Relaxed surfaces of Fe3Sb (P63/mmc)

Miller indices refer to the conventional cell with roughly a = 5.5 Å, c = 4.3 Å. A slab's termination, or an adsorbate's site, needn't be the most stable one. Unless it was free, the lattice is the bulk crystal's, which may come from another functional.

A (10-10) slab (18 Fe and 6 Sb atoms, net moment 49.6 μB), relaxed in r2SCAN:
24
Lattice="4.3553 0 0 0 5.5199 0 0 0 27.0276" pbc="T T F"
Sb 3.266 0 6.947
Fe 3.266 2.76 7.472
Fe 1.089 1.473 7.984
Fe 1.089 4.047 7.984
Fe 3.266 1.429 9.439
Fe 3.266 4.091 9.439
Fe 1.089 2.76 10.036
Sb 1.089 0 10.348
Sb 3.266 2.76 11.869
Fe 3.266 0 12.103
Fe 1.089 1.253 12.814
Fe 1.089 4.266 12.814
Fe 3.266 1.253 14.214
Fe 3.266 4.266 14.214
Fe 1.089 0 14.925
Sb 1.089 2.76 15.159
Sb 3.266 0 16.679
Fe 3.266 2.76 16.991
Fe 1.089 1.429 17.589
Fe 1.089 4.091 17.589
Fe 3.266 1.473 19.044
Fe 3.266 4.047 19.044
Fe 1.089 2.76 19.555
Sb 1.089 0 20.081

A (21-30) slab (36 Fe and 12 Sb atoms, net moment 99.7 μB), relaxed in r2SCAN:
48
Lattice="4.3553 0 0 0 14.6043 0 0 0 26.0097" pbc="T T F"
Fe 3.266 11.056 7.566
Fe 1.089 9.818 7.78
Sb 3.266 13.708 7.777
Fe 1.089 12.109 8.512
Sb 1.089 7.358 8.765
Fe 3.266 9.074 9.024
Fe 3.266 1.416 9.125
Fe 1.089 0.085 9.292
Sb 3.266 4.077 9.296
Fe 3.266 11.535 9.832
Fe 1.089 2.52 10.037
Fe 1.089 10.021 10.087
Fe 3.266 6.701 10.493
Fe 3.266 14.132 10.611
Fe 1.089 5.303 10.7
Sb 1.089 12.56 11.198
Fe 3.266 2.02 11.402
Fe 1.089 7.722 11.523
Fe 1.089 0.636 11.63
Sb 3.266 9.476 11.694
Fe 3.266 4.733 12.005
Sb 1.089 3.139 12.691
Fe 3.266 7.083 12.886
Fe 3.266 11.938 12.927
Fe 1.089 5.796 13.083
Fe 1.089 10.651 13.123
Sb 3.266 14.595 13.318
Fe 1.089 13 14.005
Sb 1.089 8.258 14.316
Fe 3.266 2.494 14.38
Fe 3.266 10.012 14.487
Fe 1.089 1.11 14.608
Sb 3.266 5.173 14.812
Fe 3.266 12.43 15.31
Fe 1.089 3.601 15.399
Fe 1.089 11.033 15.517
Fe 3.266 7.712 15.923
Fe 3.266 0.609 15.973
Fe 1.089 6.199 16.177
Fe 3.266 3.044 16.718
Sb 1.089 13.657 16.713
Fe 1.089 1.714 16.885
Fe 1.089 8.659 16.986
Sb 3.266 10.376 17.245
Fe 3.266 5.625 17.497
Sb 1.089 4.026 18.232
Fe 3.266 7.915 18.23
Fe 1.089 6.678 18.443

A (11-20) slab (24 Fe and 8 Sb atoms, net moment 66.7 μB), relaxed in r2SCAN:
32
Lattice="4.3553 0 0 0 9.5607 0 0 0 25.0305" pbc="T T F"
Fe 3.266 0.616 7.498
Fe 1.089 8.944 7.498
Sb 3.266 3.182 8.108
Sb 1.089 6.379 8.108
Fe 1.089 1.555 8.614
Fe 3.266 8.006 8.614
Fe 1.089 4.076 9.727
Fe 3.266 5.485 9.727
Fe 3.266 0.754 9.81
Fe 1.089 8.807 9.81
Fe 3.266 3.263 10.899
Fe 1.089 6.298 10.899
Sb 1.089 1.581 11.304
Sb 3.266 7.98 11.304
Fe 1.089 4.13 12.148
Fe 3.266 5.431 12.148
Fe 3.266 0.651 12.882
Fe 1.089 8.91 12.882
Sb 3.266 3.199 13.726
Sb 1.089 6.361 13.726
Fe 1.089 1.518 14.131
Fe 3.266 8.043 14.131
Fe 1.089 4.027 15.22
Fe 3.266 5.534 15.22
Fe 3.266 0.705 15.303
Fe 1.089 8.856 15.303
Fe 3.266 3.226 16.416
Fe 1.089 6.335 16.416
Sb 1.089 1.598 16.922
Sb 3.266 7.962 16.922
Fe 1.089 4.164 17.532
Fe 3.266 5.397 17.532
